Relaxed surfaces of GdLuO3 (R3c)

Miller indices refer to the conventional cell with roughly a = 5.8 Å, c = 14.9 Å. A slab's termination, or an adsorbate's site, needn't be the most stable one. Unless it was free, the lattice is the bulk crystal's, which may come from another functional.

A (01-12) slab (6 Gd, 6 Lu and 18 O atoms), relaxed in r2SCAN with the first 10 atoms held:
30
Lattice="5.7654 0 0 0 5.9886 0 0 0 26.1011" pbc="T T F"
O 1.95 1.313 11.841
O 0.933 4.308 11.841
Lu 0 2.243 12.146
Lu 2.883 5.237 12.146
O 4.563 0.594 12.917
O 4.085 3.588 12.917
Gd 2.883 1.962 13.961
Gd 0 4.957 13.961
O 0.747 2.69 14.26
O 2.135 5.684 14.26
O 3.87 1.02 7.848
O 4.779 4.014 7.848
Lu 5.652 2.074 8.091
Lu 2.996 5.068 8.091
O 1.225 0.423 8.719
O 1.658 3.417 8.719
Gd 2.841 1.798 9.752
Gd 0.042 4.792 9.752
O 5.056 2.385 10.123
O 3.592 5.379 10.124
O 3.8 1.581 16.014
O 4.849 4.575 16.015
Lu 0.058 2.421 16.317
Lu 2.826 5.416 16.317
O 1.18 0.753 17.114
O 1.703 3.747 17.113
Gd 3.026 2.09 18.046
Gd 5.623 5.084 18.046
O 4.983 2.971 18.338
O 3.666 5.965 18.338

A (11-20) slab (8 Gd, 8 Lu and 24 O atoms), relaxed in r2SCAN:
40
Lattice="5.9886 0 0 0.4382 8.3013 0 0 0 26.4323" pbc="T T F"
O 2.819 5.251 8.142
O 1.071 0.895 8.239
O 5.495 3.376 8.219
Gd 1.669 3.31 8.845
Lu 5.091 1.367 8.921
Gd 1.724 7.107 8.927
Lu 4.775 5.227 8.963
O 5.366 7.398 9.294
O 0.86 5.097 10.044
O 3.248 2.116 10.064
O 0.139 1.94 10.669
O 4.048 5.099 10.934
O 2.494 7.507 10.955
Lu 1.867 1.248 11.732
Gd 4.778 7.234 11.688
Gd 4.54 3.05 11.801
Lu 2.007 5.418 11.84
O 2.258 3.364 12.513
O 3.921 0.92 12.705
O 0.384 6.298 13.003
O 3.379 6.298 13.43
O 0.927 0.919 13.726
O 5.253 3.363 13.92
Gd 1.545 3.048 14.63
Lu 5.001 5.417 14.592
Lu 4.861 1.247 14.698
Gd 1.784 7.233 14.744
O 1.055 5.097 15.497
O 5.489 7.506 15.479
O 3.132 1.936 15.761
O 0.254 2.114 16.369
O 3.858 5.093 16.39
O 2.374 7.395 17.139
Lu 2.098 1.363 17.51
Lu 1.783 5.224 17.468
Gd 4.72 7.103 17.506
Gd 4.665 3.307 17.589
O 4.067 0.892 18.193
O 2.502 3.372 18.213
O 5.816 5.247 18.292

A (0001) slab (6 Gd, 6 Lu and 18 O atoms), relaxed in r2SCAN with the first 12 atoms held:
30
Lattice="5.7654 0 0 -2.8827 4.993 0 0 0 29.5396" pbc="T T F"
Lu 0 0 11.893
Gd 0 3.329 12.668
O 4.085 0.107 13.439
O 0.933 1.402 13.439
O 3.63 3.484 13.439
Lu 2.883 1.664 14.382
Gd 0 0 15.157
O 2.135 0.155 15.929
O 4.563 1.772 15.929
O 1.95 3.066 15.929
Lu 0 3.329 16.871
Gd 2.883 1.664 17.647
Gd 0 0 7.92
O 3.751 0.05 8.508
O 1.051 1.719 8.508
O 3.846 3.224 8.508
Lu 0 3.329 9.464
Gd 2.883 1.664 9.957
O -0.792 1.817 10.977
O 1.705 3.399 10.977
O -0.913 4.77 10.977
O 0.739 1.783 18.473
O -1.708 3.461 18.473
O 0.969 4.742 18.473
Lu 0 0 19.546
Gd 0 3.329 20.058
O 1.805 0.109 20.948
O 4.768 1.508 20.948
O 2.075 3.375 20.948
Lu 2.883 1.664 21.619

A (10-14) slab (16 Gd, 16 Lu and 48 O atoms), relaxed in r2SCAN with the first 32 atoms held:
80
Lattice="10.1165 0 0 3.5451 9.475 0 0 0 27.3406" pbc="T T F"
O 3.91 0.113 11.648
O 8.177 1.253 11.648
O 10.74 4.85 11.648
O 4.891 5.991 11.648
Lu 5.997 0.651 11.983
Lu 9.412 3.02 11.983
Lu 2.711 5.388 11.983
Lu 6.127 7.757 11.983
Gd 2.415 1.675 12.359
Gd 5.831 4.044 12.359
Gd 9.246 6.413 12.359
Gd 12.662 8.781 12.359
O 3.531 3.585 12.895
O 8.01 4.42 12.895
O 10.362 8.322 12.895
O 4.724 9.157 12.895
O 5.873 2.028 13.67
O 10.658 2.421 13.67
O 2.587 6.765 13.67
O 7.372 7.158 13.67
O 8.838 0.023 14.638
O 2.989 1.163 14.638
O 5.552 4.76 14.638
O 9.82 5.901 14.638
Lu 0.809 0.561 14.973
Lu 4.224 2.93 14.973
Lu 7.64 5.299 14.973
Lu 11.055 7.667 14.973
Gd 7.344 1.585 15.349
Gd 10.759 3.954 15.349
Gd 4.058 6.323 15.349
Gd 7.474 8.692 15.349
O 10.881 2.752 7.962
O 2.386 6.22 8.144
O 5.748 4.835 8.609
O 3.425 1.279 8.702
O 9.597 6.386 8.674
O 9.168 0.065 8.754
Lu 1.14 0.966 8.924
Lu 11.37 7.758 8.971
Lu 4.467 3.111 9.118
Gd 11.073 4.463 9.127
Lu 7.784 5.407 9.187
Gd 4.222 6.433 9.317
Gd 7.868 1.628 9.485
Gd 7.747 8.883 9.463
O 5.529 8.322 9.618
O 9.934 9.35 9.779
O 8.66 3.706 9.902
O 3.128 4.338 10.023
O 5.774 2.499 10.621
O 0.86 1.951 10.739
O 7.688 6.809 10.725
O 12.486 7.226 10.71
O 8.506 3.46 15.822
O 5.154 8.208 15.788
O 9.672 9.108 15.806
O 2.798 4.357 15.861
O 5.51 2.395 16.629
O 7.519 6.668 16.63
O 12.353 7.151 16.628
O 0.799 1.966 16.713
O 7.206 9.36 17.476
O 7.947 1.081 17.617
O 10.404 4.69 17.613
O 4.503 5.82 17.703
Lu 9.086 2.947 17.814
Lu 2.38 5.157 17.812
Lu 5.751 0.32 17.995
Lu 5.775 7.596 18.019
Gd 12.439 8.697 18.208
Gd 2.517 1.425 18.498
Gd 5.399 3.66 18.528
Gd 8.7 6.248 18.526
O 7.652 4.119 18.732
O 10.36 8.033 18.734
O 4.457 9.186 18.796
O 3.01 3.543 18.858
O 4.872 1.682 19.272
O 7.072 7.064 19.483
